Relaxed structures from a DFT study of the fcc Cu(111) / 7.5 O atoms per nm² / fcc Cu(111) junction

They can include metastable forms and reference structures, such as a clean host or a free molecule. Learned potentials proposed many of the starting structures, and made any amorphous part.

The stack (Cu120O5), relaxed in r2SCAN under constraints:
125
Lattice="8.7589 0 0 -4.3794 7.5854 0 0 0 33" pbc="T T F"
Cu 2.92 0 6.5
Cu 7.299 0 6.5
Cu 0.73 1.264 6.5
Cu 5.109 1.264 6.5
Cu -1.46 2.528 6.5
Cu 2.92 2.528 6.5
Cu 0.73 3.793 6.5
Cu 5.109 3.793 6.5
Cu -1.46 5.057 6.5
Cu 2.92 5.057 6.5
Cu -3.65 6.321 6.5
Cu 0.73 6.321 6.5
Cu 1.46 0 8.564
Cu 5.839 0 8.564
Cu -0.73 1.264 8.564
Cu 3.65 1.264 8.564
Cu 1.46 2.528 8.564
Cu 5.839 2.528 8.564
Cu -0.73 3.793 8.564
Cu 3.65 3.793 8.564
Cu -2.92 5.057 8.564
Cu 1.46 5.057 8.564
Cu -0.73 6.321 8.564
Cu 3.65 6.321 8.564
Cu 0.01 0.003 10.61
Cu 4.395 0.004 10.628
Cu 2.204 1.273 10.629
Cu 6.572 1.265 10.615
Cu 0.009 2.536 10.628
Cu 4.385 2.527 10.633
Cu -2.185 3.795 10.621
Cu 2.196 3.79 10.634
Cu 0.011 5.052 10.618
Cu 4.389 5.058 10.618
Cu -2.18 6.324 10.612
Cu 2.201 6.319 10.62
Cu 2.938 0.01 12.669
Cu 0.752 1.274 12.667
Cu 5.12 1.27 12.718
Cu -1.459 2.53 12.67
Cu 2.936 2.534 12.739
Cu 0.749 3.791 12.725
Cu 5.115 3.794 12.685
Cu 2.936 5.05 12.684
Cu -1.448 5.056 12.672
Cu -3.632 6.326 12.681
Cu 0.75 6.309 12.672
Cu 2.933 7.584 12.667
Cu 1.467 0.002 14.693
Cu 5.845 0.045 14.715
Cu 8.021 1.265 14.663
Cu -0.676 3.812 14.724
Cu -2.894 5.072 14.707
Cu -0.712 6.307 14.67
Cu 3.658 6.345 14.698
Cu 3.686 1.3 14.807
Cu 5.837 2.479 14.769
Cu 1.488 2.568 14.811
Cu 3.63 3.744 14.8
Cu 1.435 5.025 14.775
O -2.059 3.678 16.131
O 4.366 5.082 16.142
O -1.36 7.474 16.135
O 0.568 1.292 16.152
O 1.976 6.392 16.157
Cu 3.642 1.324 17.472
Cu 5.798 2.505 17.507
Cu 1.446 2.592 17.475
Cu 3.59 3.766 17.483
Cu 1.39 5.044 17.518
Cu 1.432 0.02 17.589
Cu 5.801 0.072 17.559
Cu 7.98 1.287 17.61
Cu -0.719 3.832 17.567
Cu -2.929 5.09 17.579
Cu -0.752 6.328 17.621
Cu 3.62 6.365 17.572
Cu 2.892 2.56 19.547
Cu 2.889 0.034 19.621
Cu 7.268 0.02 19.612
Cu 0.705 1.294 19.62
Cu 5.076 1.295 19.562
Cu 7.257 2.549 19.615
Cu 0.704 3.817 19.566
Cu 5.071 3.815 19.603
Cu -1.495 5.08 19.617
Cu 2.891 5.075 19.603
Cu 0.702 6.337 19.619
Cu 5.078 6.347 19.599
Cu 1.435 0.022 21.675
Cu 5.811 0.03 21.665
Cu 3.628 1.296 21.655
Cu 8.004 1.289 21.677
Cu 1.441 2.558 21.656
Cu 5.811 2.552 21.667
Cu -0.746 3.814 21.666
Cu 3.624 3.813 21.662
Cu 1.438 5.077 21.668
Cu 5.816 5.079 21.669
Cu -0.753 6.345 21.679
Cu 3.624 6.346 21.667
Cu -0.013 0.026 23.724
Cu 4.366 0.026 23.724
Cu 2.177 1.29 23.724
Cu 6.556 1.29 23.724
Cu -0.013 2.554 23.724
Cu 4.366 2.554 23.724
Cu -2.203 3.819 23.724
Cu 2.177 3.819 23.724
Cu -0.013 5.083 23.724
Cu 4.366 5.083 23.724
Cu -2.203 6.347 23.724
Cu 2.177 6.347 23.724
Cu 2.906 0.026 25.789
Cu 7.286 0.026 25.789
Cu 0.717 1.29 25.789
Cu 5.096 1.29 25.789
Cu -1.473 2.554 25.789
Cu 2.906 2.554 25.789
Cu 0.717 3.819 25.789
Cu 5.096 3.819 25.789
Cu -1.473 5.083 25.789
Cu 2.907 5.083 25.789
Cu -3.663 6.347 25.789
Cu 0.717 6.347 25.789

The stack (Cu120O5), relaxed in r2SCAN under constraints:
125
Lattice="8.7589 0 0 -4.3794 7.5854 0 0 0 33" pbc="T T F"
Cu 2.92 0 6.5
Cu 7.299 0 6.5
Cu 0.73 1.264 6.5
Cu 5.109 1.264 6.5
Cu -1.46 2.528 6.5
Cu 2.92 2.528 6.5
Cu 0.73 3.793 6.5
Cu 5.109 3.793 6.5
Cu -1.46 5.057 6.5
Cu 2.92 5.057 6.5
Cu -3.65 6.321 6.5
Cu 0.73 6.321 6.5
Cu 1.46 0 8.564
Cu 5.839 0 8.564
Cu -0.73 1.264 8.564
Cu 3.65 1.264 8.564
Cu 1.46 2.528 8.564
Cu 5.839 2.528 8.564
Cu -0.73 3.793 8.564
Cu 3.65 3.793 8.564
Cu -2.92 5.057 8.564
Cu 1.46 5.057 8.564
Cu -0.73 6.321 8.564
Cu 3.65 6.321 8.564
Cu 0.006 0.017 10.607
Cu 2.191 1.26 10.63
Cu 6.579 1.28 10.62
Cu 4.373 2.524 10.607
Cu -2.178 3.794 10.608
Cu 2.191 3.789 10.641
Cu 0.028 5.052 10.642
Cu 4.378 5.056 10.599
Cu -2.174 6.316 10.6
Cu 2.198 6.329 10.622
Cu 0.013 7.574 10.619
Cu 0.014 2.539 10.653
Cu 5.105 3.785 12.634
Cu -3.637 6.333 12.618
Cu 7.302 0.042 12.662
Cu 0.73 1.281 12.722
Cu 5.11 1.256 12.656
Cu 2.907 2.518 12.702
Cu -1.436 2.558 12.712
Cu -1.411 5.053 12.657
Cu 2.919 5.052 12.673
Cu 0.771 6.307 12.739
Cu -1.438 7.565 12.662
Cu 0.765 3.791 12.788
Cu -2.848 5.043 14.576
Cu 3.639 6.392 14.594
Cu 1.453 0.034 14.671
Cu 3.616 1.289 14.69
Cu 5.847 2.539 14.651
Cu 3.545 3.727 14.745
Cu -0.667 6.299 14.746
Cu -0.684 1.325 14.819
Cu -0.693 3.748 14.846
Cu 1.446 7.561 14.753
Cu 1.435 2.553 14.999
Cu 1.455 5.045 14.957
O 4.409 5.06 15.772
O 2.791 0.003 16.12
O 5.101 1.503 16.137
O -1.585 4.943 16.195
O 3.021 7.573 16.168
Cu 2.157 3.822 17.243
Cu 0.013 2.586 17.252
Cu 0.073 5.084 17.298
Cu 2.127 1.378 17.376
Cu 2.137 6.308 17.407
Cu 4.383 0.009 17.483
Cu 6.597 1.373 17.513
Cu 4.303 2.621 17.532
Cu 0.021 0.076 17.557
Cu 6.545 3.785 17.599
Cu 4.33 5.095 17.642
Cu -2.27 6.344 17.558
Cu 1.447 2.575 19.422
Cu 1.452 5.101 19.423
Cu 5.823 0.043 19.519
Cu 1.449 0.053 19.533
Cu 3.619 1.291 19.526
Cu -0.743 1.358 19.518
Cu -0.716 3.839 19.507
Cu 3.602 3.82 19.549
Cu -0.72 6.346 19.512
Cu 5.814 2.573 19.56
Cu -2.942 5.112 19.595
Cu 3.621 6.389 19.57
Cu 0.722 3.841 21.538
Cu 2.898 0.037 21.587
Cu 7.272 0.067 21.586
Cu 0.708 1.323 21.57
Cu 5.079 1.309 21.593
Cu -1.482 2.588 21.599
Cu 2.883 2.565 21.579
Cu 5.075 3.838 21.609
Cu -1.473 5.101 21.591
Cu 2.884 5.106 21.579
Cu -3.677 6.379 21.617
Cu 0.716 6.361 21.581
Cu 4.344 0.051 23.642
Cu 8.724 0.051 23.642
Cu 2.155 1.315 23.642
Cu 6.534 1.315 23.642
Cu -0.035 2.579 23.642
Cu 4.344 2.579 23.642
Cu 2.155 3.844 23.642
Cu 6.534 3.844 23.642
Cu -0.035 5.108 23.642
Cu 4.344 5.108 23.642
Cu -2.225 6.372 23.642
Cu 2.155 6.372 23.642
Cu 1.425 0.051 25.707
Cu 5.804 0.051 25.707
Cu 3.614 1.315 25.707
Cu 7.994 1.315 25.707
Cu 1.425 2.579 25.707
Cu 5.804 2.579 25.707
Cu -0.765 3.844 25.707
Cu 3.614 3.844 25.707
Cu 1.425 5.108 25.707
Cu 5.804 5.108 25.707
Cu -0.765 6.372 25.707
Cu 3.614 6.372 25.707

The stack (Cu120O5), relaxed in r2SCAN under constraints:
125
Lattice="8.7589 0 0 -4.3794 7.5854 0 0 0 33" pbc="T T F"
Cu 2.92 0 6.5
Cu 7.299 0 6.5
Cu 0.73 1.264 6.5
Cu 5.109 1.264 6.5
Cu -1.46 2.528 6.5
Cu 2.92 2.528 6.5
Cu 0.73 3.793 6.5
Cu 5.109 3.793 6.5
Cu -1.46 5.057 6.5
Cu 2.92 5.057 6.5
Cu -3.65 6.321 6.5
Cu 0.73 6.321 6.5
Cu 1.46 0 8.564
Cu 5.839 0 8.564
Cu -0.73 1.264 8.564
Cu 3.65 1.264 8.564
Cu 1.46 2.528 8.564
Cu 5.839 2.528 8.564
Cu -0.73 3.793 8.564
Cu 3.65 3.793 8.564
Cu -2.92 5.057 8.564
Cu 1.46 5.057 8.564
Cu -0.73 6.321 8.564
Cu 3.65 6.321 8.564
Cu 2.208 1.247 10.604
Cu 6.58 1.267 10.61
Cu 0.016 2.54 10.605
Cu 4.395 2.514 10.611
Cu -2.173 3.804 10.605
Cu 2.201 3.791 10.625
Cu 0.016 5.068 10.648
Cu 4.37 5.056 10.604
Cu -2.182 6.322 10.625
Cu 0.014 7.571 10.65
Cu 4.374 7.582 10.611
Cu 2.186 6.316 10.652
Cu 0.752 1.254 12.625
Cu -1.43 2.549 12.641
Cu 2.95 2.502 12.645
Cu 5.115 3.792 12.626
Cu 5.098 6.319 12.645
Cu 5.139 1.235 12.695
Cu 0.748 3.816 12.7
Cu -1.422 5.069 12.699
Cu 2.908 5.06 12.718
Cu -1.422 7.561 12.714
Cu 2.908 7.58 12.696
Cu 0.746 6.318 12.814
Cu -0.753 1.305 14.624
Cu 1.495 2.523 14.595
Cu 5.908 2.517 14.623
Cu -2.915 5.07 14.597
Cu 3.59 3.874 14.695
Cu -2.79 7.56 14.693
Cu 3.665 1.134 14.792
Cu -0.685 3.842 14.774
Cu 3.559 6.253 14.797
Cu 1.441 5.063 15.004
Cu -0.687 6.293 14.999
Cu 1.447 7.532 14.984
O 0.065 0.015 15.795
O 4.382 2.57 15.796
O -1.442 2.534 16.134
O 1.493 2.491 16.472
O 5.806 5.05 16.473
Cu 4.432 0.001 17.271
Cu 0.047 5.119 17.292
Cu 2.18 6.358 17.276
Cu 6.56 1.225 17.491
Cu 2.209 3.93 17.471
Cu -2.067 6.396 17.468
Cu 2.284 1.188 17.573
Cu -0.033 2.55 17.642
Cu -2.132 3.762 17.642
Cu 4.281 5.09 17.572
Cu 4.381 2.541 17.671
Cu -4.352 7.582 17.669
Cu 0.748 6.331 19.468
Cu 2.962 0.001 19.553
Cu 7.295 0.001 19.575
Cu 5.131 1.25 19.574
Cu 0.757 1.275 19.644
Cu -1.451 2.524 19.628
Cu 2.932 2.555 19.627
Cu 0.741 3.827 19.577
Cu 5.124 3.811 19.644
Cu -1.418 5.073 19.577
Cu 2.915 5.084 19.555
Cu -3.615 6.334 19.626
Cu 0.019 5.083 21.637
Cu 2.185 6.329 21.631
Cu 0.013 7.584 21.631
Cu -0.004 0.008 21.666
Cu 2.21 1.267 21.664
Cu 6.576 1.271 21.665
Cu 0.015 2.546 21.664
Cu 4.393 2.527 21.666
Cu -2.177 3.812 21.665
Cu 2.193 3.809 21.653
Cu 4.375 5.073 21.663
Cu -2.173 6.33 21.652
Cu 1.458 0.009 23.71
Cu 5.837 0.009 23.71
Cu -0.732 1.274 23.71
Cu 3.648 1.274 23.71
Cu 1.458 2.538 23.71
Cu 5.837 2.538 23.71
Cu -0.732 3.802 23.71
Cu 3.648 3.802 23.71
Cu -2.922 5.066 23.71
Cu 1.458 5.066 23.71
Cu -0.732 6.331 23.71
Cu 3.648 6.331 23.71
Cu 2.918 0.009 25.775
Cu 7.297 0.009 25.775
Cu 0.728 1.274 25.775
Cu 5.107 1.274 25.775
Cu -1.462 2.538 25.775
Cu 2.918 2.538 25.775
Cu 0.728 3.802 25.775
Cu 5.107 3.802 25.775
Cu -1.462 5.066 25.775
Cu 2.918 5.066 25.775
Cu -3.651 6.331 25.775
Cu 0.728 6.331 25.775

The stack (Cu120O5), relaxed in r2SCAN under constraints:
125
Lattice="8.7589 0 0 -4.3794 7.5854 0 0 0 33" pbc="T T F"
Cu 2.92 0 6.5
Cu 7.299 0 6.5
Cu 0.73 1.264 6.5
Cu 5.109 1.264 6.5
Cu -1.46 2.528 6.5
Cu 2.92 2.528 6.5
Cu 0.73 3.793 6.5
Cu 5.109 3.793 6.5
Cu -1.46 5.057 6.5
Cu 2.92 5.057 6.5
Cu -3.65 6.321 6.5
Cu 0.73 6.321 6.5
Cu 1.46 0 8.564
Cu 5.839 0 8.564
Cu -0.73 1.264 8.564
Cu 3.65 1.264 8.564
Cu 1.46 2.528 8.564
Cu 5.839 2.528 8.564
Cu -0.73 3.793 8.564
Cu 3.65 3.793 8.564
Cu -2.92 5.057 8.564
Cu 1.46 5.057 8.564
Cu -0.73 6.321 8.564
Cu 3.65 6.321 8.564
Cu 2.213 1.254 10.613
Cu 6.578 1.263 10.61
Cu 0.017 2.531 10.597
Cu 4.408 2.526 10.609
Cu -2.17 3.806 10.608
Cu 2.211 3.791 10.609
Cu 0.015 5.073 10.63
Cu 4.39 5.063 10.608
Cu -2.18 6.336 10.632
Cu 2.185 6.319 10.633
Cu 4.379 7.582 10.622
Cu 0.01 7.58 10.68
Cu 0.763 1.253 12.636
Cu -1.433 2.534 12.635
Cu 2.976 2.513 12.645
Cu 0.769 3.812 12.643
Cu 5.143 1.259 12.719
Cu 5.147 3.81 12.655
Cu -1.433 5.097 12.678
Cu 2.932 5.06 12.681
Cu -3.637 6.33 12.692
Cu 2.901 7.577 12.681
Cu 0.745 6.322 12.806
Cu -1.439 7.578 12.771
Cu -0.737 1.305 14.611
Cu 1.468 2.481 14.59
Cu -0.635 3.834 14.613
Cu 3.682 3.795 14.646
Cu 5.92 2.488 14.688
Cu -2.83 5.118 14.71
Cu 3.599 6.364 14.705
Cu 1.56 0.009 14.818
Cu 3.657 1.192 14.794
Cu 1.437 5.13 14.867
Cu 1.474 7.576 14.946
Cu -0.684 6.351 15.006
O 2.003 3.633 16.042
O 0.067 0.353 16.084
O 4.454 2.441 16.06
O -1.88 3.708 16.085
O 4.434 5.166 16.064
Cu 0.809 6.379 17.213
Cu 3.019 0.01 17.253
Cu 7.315 0.053 17.365
Cu 5.221 1.246 17.413
Cu -1.32 5.157 17.359
Cu 3.005 2.516 17.5
Cu 5.212 3.841 17.532
Cu 2.969 5.132 17.453
Cu -3.523 6.388 17.467
Cu 0.851 1.319 17.575
Cu -1.333 2.565 17.566
Cu 0.809 3.865 17.554
Cu 4.465 0.038 19.432
Cu 2.251 6.368 19.444
Cu 0.072 0.031 19.527
Cu 2.303 1.301 19.516
Cu 6.659 1.294 19.501
Cu 4.488 2.565 19.523
Cu 2.301 3.842 19.532
Cu -2.094 3.865 19.534
Cu 0.08 5.124 19.484
Cu 4.464 5.111 19.519
Cu -2.092 6.385 19.451
Cu 0.099 2.578 19.569
Cu 5.914 0.043 21.547
Cu -0.65 6.38 21.538
Cu 1.541 0.048 21.564
Cu -0.652 1.31 21.581
Cu 3.742 1.303 21.564
Cu 1.553 2.576 21.588
Cu 5.932 2.58 21.574
Cu 3.739 3.838 21.581
Cu -0.643 3.855 21.581
Cu -2.834 5.12 21.569
Cu 1.54 5.11 21.558
Cu 3.715 6.371 21.565
Cu 2.993 0.053 23.624
Cu 7.372 0.053 23.624
Cu 0.803 1.318 23.624
Cu 5.182 1.318 23.624
Cu -1.387 2.582 23.624
Cu 2.993 2.582 23.624
Cu 0.803 3.846 23.624
Cu 5.182 3.846 23.624
Cu -1.387 5.11 23.624
Cu 2.993 5.11 23.624
Cu -3.577 6.375 23.624
Cu 0.803 6.375 23.624
Cu 0.073 0.053 25.688
Cu 4.452 0.053 25.688
Cu 2.263 1.318 25.688
Cu 6.642 1.318 25.688
Cu 0.073 2.582 25.688
Cu 4.452 2.582 25.688
Cu -2.117 3.846 25.688
Cu 2.263 3.846 25.688
Cu 0.073 5.11 25.688
Cu 4.452 5.11 25.688
Cu -2.117 6.375 25.688
Cu 2.263 6.375 25.688

The stack (Cu120O5), relaxed in r2SCAN under constraints:
125
Lattice="8.7589 0 0 -4.3794 7.5854 0 0 0 33" pbc="T T F"
Cu 2.92 0 6.5
Cu 7.299 0 6.5
Cu 0.73 1.264 6.5
Cu 5.109 1.264 6.5
Cu -1.46 2.528 6.5
Cu 2.92 2.528 6.5
Cu 0.73 3.793 6.5
Cu 5.109 3.793 6.5
Cu -1.46 5.057 6.5
Cu 2.92 5.057 6.5
Cu -3.65 6.321 6.5
Cu 0.73 6.321 6.5
Cu 1.46 0 8.564
Cu 5.839 0 8.564
Cu -0.73 1.264 8.564
Cu 3.65 1.264 8.564
Cu 1.46 2.528 8.564
Cu 5.839 2.528 8.564
Cu -0.73 3.793 8.564
Cu 3.65 3.793 8.564
Cu -2.92 5.057 8.564
Cu 1.46 5.057 8.564
Cu -0.73 6.321 8.564
Cu 3.65 6.321 8.564
Cu 4.38 0.013 10.601
Cu 2.183 1.278 10.615
Cu 6.577 1.25 10.624
Cu 0.004 2.52 10.631
Cu 4.39 2.528 10.627
Cu 2.203 3.805 10.61
Cu 6.577 3.772 10.613
Cu 0.007 5.057 10.585
Cu 4.406 5.061 10.628
Cu -2.194 6.328 10.624
Cu 2.214 6.328 10.614
Cu -4.365 7.578 10.667
Cu 2.9 0.036 12.649
Cu 0.741 3.794 12.642
Cu -1.462 5.04 12.621
Cu 0.749 6.335 12.604
Cu 0.736 1.254 12.746
Cu 5.127 1.264 12.696
Cu 2.918 2.547 12.667
Cu 7.309 2.489 12.71
Cu 5.139 3.784 12.69
Cu 2.971 5.082 12.68
Cu 2.951 7.583 12.734
Cu -3.632 6.33 12.787
Cu -0.747 6.351 14.524
Cu -0.734 3.8 14.644
Cu 1.475 5.084 14.598
Cu 5.847 0.036 14.709
Cu 3.617 1.234 14.689
Cu 3.654 3.828 14.694
Cu 1.482 2.423 14.753
Cu 5.888 2.456 14.793
Cu -2.947 5.112 14.767
Cu -0.705 1.23 14.936
Cu 1.43 0.008 14.982
Cu 3.728 6.312 14.956
O 0.804 3.793 15.879
O 4.13 2.519 16.13
O -2.187 3.902 16.12
O 2.057 6.339 16.122
O -0.796 6.529 16.374
Cu 7.225 0.229 17.288
Cu 0.619 1.394 17.264
Cu 4.989 6.519 17.318
Cu 2.741 0.229 17.491
Cu 5.034 1.407 17.536
Cu 7.227 2.633 17.476
Cu 4.961 4.026 17.456
Cu 2.764 2.672 17.572
Cu -1.566 5.204 17.608
Cu 2.848 5.206 17.557
Cu 0.662 6.48 17.646
Cu 0.638 3.924 17.727
Cu 1.347 0.166 19.499
Cu -0.823 1.43 19.461
Cu 5.697 5.239 19.539
Cu 3.554 6.508 19.52
Cu 5.775 0.189 19.563
Cu 3.556 1.408 19.581
Cu 1.368 2.649 19.602
Cu 5.735 2.711 19.554
Cu -0.857 3.953 19.627
Cu 3.547 3.963 19.56
Cu 1.369 5.224 19.649
Cu -0.833 6.486 19.605
Cu -0.098 0.176 21.582
Cu 4.296 0.165 21.638
Cu 2.098 1.411 21.633
Cu 6.485 1.445 21.618
Cu -0.098 2.682 21.626
Cu 4.283 2.697 21.621
Cu 2.099 3.946 21.649
Cu 6.454 3.969 21.636
Cu 4.271 5.231 21.627
Cu -2.296 6.489 21.616
Cu 2.106 6.5 21.635
Cu -0.099 5.224 21.664
Cu 2.832 0.167 23.685
Cu 7.211 0.167 23.685
Cu 0.642 1.432 23.685
Cu 5.021 1.432 23.685
Cu -1.548 2.696 23.685
Cu 2.832 2.696 23.685
Cu 0.642 3.96 23.685
Cu 5.021 3.96 23.685
Cu -1.548 5.224 23.685
Cu 2.832 5.224 23.685
Cu -3.738 6.489 23.685
Cu 0.642 6.489 23.685
Cu 1.372 0.167 25.749
Cu 5.751 0.167 25.749
Cu -0.818 1.432 25.749
Cu 3.561 1.432 25.749
Cu 1.372 2.696 25.749
Cu 5.751 2.696 25.749
Cu -0.818 3.96 25.749
Cu 3.562 3.96 25.749
Cu -3.008 5.224 25.749
Cu 1.372 5.224 25.749
Cu -0.818 6.489 25.749
Cu 3.562 6.489 25.749

The stack (Cu119O5), relaxed in r2SCAN under constraints:
124
Lattice="8.7589 0 0 -4.3794 7.5854 0 0 0 33" pbc="T T F"
Cu 2.92 0 6.5
Cu 7.299 0 6.5
Cu 0.73 1.264 6.5
Cu 5.109 1.264 6.5
Cu -1.46 2.528 6.5
Cu 2.92 2.528 6.5
Cu 0.73 3.793 6.5
Cu 5.109 3.793 6.5
Cu -1.46 5.057 6.5
Cu 2.92 5.057 6.5
Cu -3.65 6.321 6.5
Cu 0.73 6.321 6.5
Cu 1.46 0 8.564
Cu 5.839 0 8.564
Cu -0.73 1.264 8.564
Cu 3.65 1.264 8.564
Cu 1.46 2.528 8.564
Cu 5.839 2.528 8.564
Cu -0.73 3.793 8.564
Cu 3.65 3.793 8.564
Cu -2.92 5.057 8.564
Cu 1.46 5.057 8.564
Cu -0.73 6.321 8.564
Cu 3.65 6.321 8.564
Cu 0.01 0.012 10.644
Cu 4.381 0.008 10.613
Cu 2.191 1.28 10.645
Cu 6.578 1.255 10.629
Cu 0.012 2.518 10.632
Cu 4.375 2.527 10.614
Cu -2.181 3.785 10.604
Cu 2.199 3.795 10.629
Cu 0.017 5.053 10.598
Cu 4.396 5.067 10.618
Cu -2.18 6.323 10.604
Cu 2.201 6.33 10.613
Cu 5.125 3.807 12.649
Cu -1.455 5.043 12.631
Cu 0.734 6.333 12.644
Cu 2.914 0.009 12.672
Cu 7.337 0.005 12.723
Cu 5.107 1.272 12.676
Cu -1.445 2.514 12.674
Cu 2.922 2.543 12.733
Cu 0.742 3.781 12.677
Cu 2.96 5.079 12.658
Cu -3.604 6.321 12.694
Cu 0.739 1.28 12.772
Cu 5.822 2.533 14.644
Cu 1.539 5.062 14.616
Cu -0.786 6.298 14.613
Cu 5.954 0.023 14.704
Cu -0.717 3.728 14.661
Cu 3.638 3.762 14.709
Cu 1.438 0.055 14.787
Cu 3.627 1.355 14.779
Cu 3.666 6.373 14.754
Cu -0.694 1.248 14.923
Cu 1.472 2.52 14.933
O 4.549 0.131 16.011
O 6.575 3.607 16.025
O 0.176 5.013 15.98
O 4.146 5.024 16.047
O -2.192 6.414 16.054
Cu 0.714 1.261 17.126
Cu 7.3 0.001 17.187
Cu 2.877 2.513 17.178
Cu 7.34 2.418 17.315
Cu 0.749 3.693 17.302
Cu 5.047 3.732 17.322
Cu 5.035 6.367 17.323
Cu 2.886 0.076 17.394
Cu 5.119 1.308 17.429
Cu -1.496 5.037 17.379
Cu 2.826 5.039 17.43
Cu 0.766 6.325 17.408
Cu 8.022 1.231 19.316
Cu 1.443 2.49 19.309
Cu 3.624 1.262 19.395
Cu 5.832 2.531 19.389
Cu 3.632 3.748 19.373
Cu -0.751 3.774 19.382
Cu 1.421 5.027 19.404
Cu 5.805 5.048 19.392
Cu -0.763 6.307 19.412
Cu 3.62 6.315 19.377
Cu -2.953 7.569 19.365
Cu 1.461 7.563 19.395
Cu 2.17 1.25 21.427
Cu 6.564 1.251 21.43
Cu -0.01 2.505 21.414
Cu 2.173 3.763 21.427
Cu 6.555 3.781 21.45
Cu 4.356 5.038 21.438
Cu -0.012 7.573 21.448
Cu 4.36 7.572 21.427
Cu 4.368 2.512 21.451
Cu -0.018 5.039 21.456
Cu -2.213 6.309 21.457
Cu 2.175 6.302 21.451
Cu 0.723 1.25 23.496
Cu 5.103 1.25 23.496
Cu 2.913 2.514 23.496
Cu 7.293 2.514 23.496
Cu 0.723 3.778 23.496
Cu 5.103 3.778 23.496
Cu -1.466 5.042 23.496
Cu 2.913 5.042 23.496
Cu 0.723 6.307 23.496
Cu 5.103 6.307 23.496
Cu -1.466 7.571 23.496
Cu 2.913 7.571 23.496
Cu 3.643 1.25 25.56
Cu 8.023 1.25 25.56
Cu 1.453 2.514 25.56
Cu 5.833 2.514 25.56
Cu -0.736 3.778 25.56
Cu 3.643 3.778 25.56
Cu 1.453 5.042 25.56
Cu 5.833 5.042 25.56
Cu -0.736 6.307 25.56
Cu 3.643 6.307 25.56
Cu -2.926 7.571 25.56
Cu 1.453 7.571 25.56

The stack (Cu117O5), relaxed in r2SCAN under constraints:
122
Lattice="8.7589 0 0 -4.3794 7.5854 0 0 0 33" pbc="T T F"
Cu 2.92 0 6.5
Cu 7.299 0 6.5
Cu 0.73 1.264 6.5
Cu 5.109 1.264 6.5
Cu -1.46 2.528 6.5
Cu 2.92 2.528 6.5
Cu 0.73 3.793 6.5
Cu 5.109 3.793 6.5
Cu -1.46 5.057 6.5
Cu 2.92 5.057 6.5
Cu -3.65 6.321 6.5
Cu 0.73 6.321 6.5
Cu 1.46 0 8.564
Cu 5.839 0 8.564
Cu -0.73 1.264 8.564
Cu 3.65 1.264 8.564
Cu 1.46 2.528 8.564
Cu 5.839 2.528 8.564
Cu -0.73 3.793 8.564
Cu 3.65 3.793 8.564
Cu -2.92 5.057 8.564
Cu 1.46 5.057 8.564
Cu -0.73 6.321 8.564
Cu 3.65 6.321 8.564
Cu 0.008 0.001 10.615
Cu 2.203 1.263 10.636
Cu 6.575 1.259 10.619
Cu 0.004 2.528 10.612
Cu 4.386 2.529 10.626
Cu -2.189 3.799 10.615
Cu 2.199 3.79 10.618
Cu 0.003 5.058 10.63
Cu 4.378 5.055 10.634
Cu -2.18 6.324 10.616
Cu 2.191 6.311 10.62
Cu 0.008 7.581 10.624
Cu 0.746 1.274 12.669
Cu 5.122 1.26 12.676
Cu 2.932 2.543 12.705
Cu 7.292 2.525 12.656
Cu 0.744 3.786 12.677
Cu 5.108 3.784 12.706
Cu 2.918 5.041 12.712
Cu -1.447 5.064 12.692
Cu -3.621 6.326 12.671
Cu 0.736 6.323 12.706
Cu -1.436 7.582 12.707
Cu 2.927 7.569 12.665
Cu 1.47 0.042 14.741
Cu -0.714 1.246 14.68
Cu 3.677 1.298 14.734
Cu -0.766 3.676 14.674
Cu -2.886 5.031 14.705
Cu 3.665 6.361 14.673
Cu 5.881 0.02 14.767
Cu 1.472 2.515 14.784
Cu 5.84 2.504 14.78
Cu 3.613 3.754 14.833
Cu 1.474 5.074 14.752
Cu -0.758 6.412 14.821
O -0.139 4.963 16.01
O 4.284 5.18 16.263
Cu 4.542 0.459 16.845
Cu 0.587 1.386 16.798
Cu 6.772 1.559 16.853
Cu 2.814 2.209 16.903
Cu 2.659 5.921 16.935
Cu -3.022 6.241 16.896
Cu 4.958 3.192 16.995
Cu 1.059 3.837 17.049
Cu -1.571 4.073 17.055
O -1.59 7.212 17.559
O 8.043 0.236 17.655
O 1.15 6.607 17.837
Cu 1.812 0.265 19.139
Cu 3.995 1.607 19.101
Cu 1.776 2.744 19.106
Cu 6.172 2.789 19.083
Cu 3.913 4.041 19.104
Cu -0.474 6.45 19.11
Cu 6.135 0.323 19.176
Cu -0.4 1.529 19.163
Cu -0.402 3.97 19.206
Cu -2.624 5.195 19.159
Cu 1.763 5.231 19.183
Cu 4.022 6.519 19.166
Cu 0.338 0.235 21.193
Cu 4.682 0.234 21.174
Cu 2.517 1.494 21.189
Cu 6.882 1.502 21.195
Cu 0.331 2.743 21.214
Cu 4.703 2.761 21.193
Cu -1.871 4.018 21.222
Cu 2.501 4.024 21.199
Cu 0.309 5.299 21.208
Cu 4.682 5.285 21.188
Cu -1.875 6.541 21.179
Cu 2.509 6.561 21.203
Cu 3.246 0.231 23.254
Cu 7.626 0.231 23.254
Cu 1.057 1.495 23.254
Cu 5.436 1.495 23.254
Cu -1.133 2.759 23.254
Cu 3.246 2.759 23.254
Cu 1.057 4.024 23.254
Cu 5.436 4.024 23.254
Cu -1.133 5.288 23.254
Cu 3.246 5.288 23.254
Cu -3.323 6.552 23.254
Cu 1.057 6.552 23.254
Cu 1.786 0.231 25.319
Cu 6.166 0.231 25.319
Cu -0.403 1.495 25.319
Cu 3.976 1.495 25.319
Cu 1.786 2.759 25.319
Cu 6.166 2.759 25.319
Cu -0.403 4.024 25.319
Cu 3.976 4.024 25.319
Cu -2.593 5.288 25.319
Cu 1.787 5.288 25.319
Cu -0.403 6.552 25.319
Cu 3.976 6.552 25.319
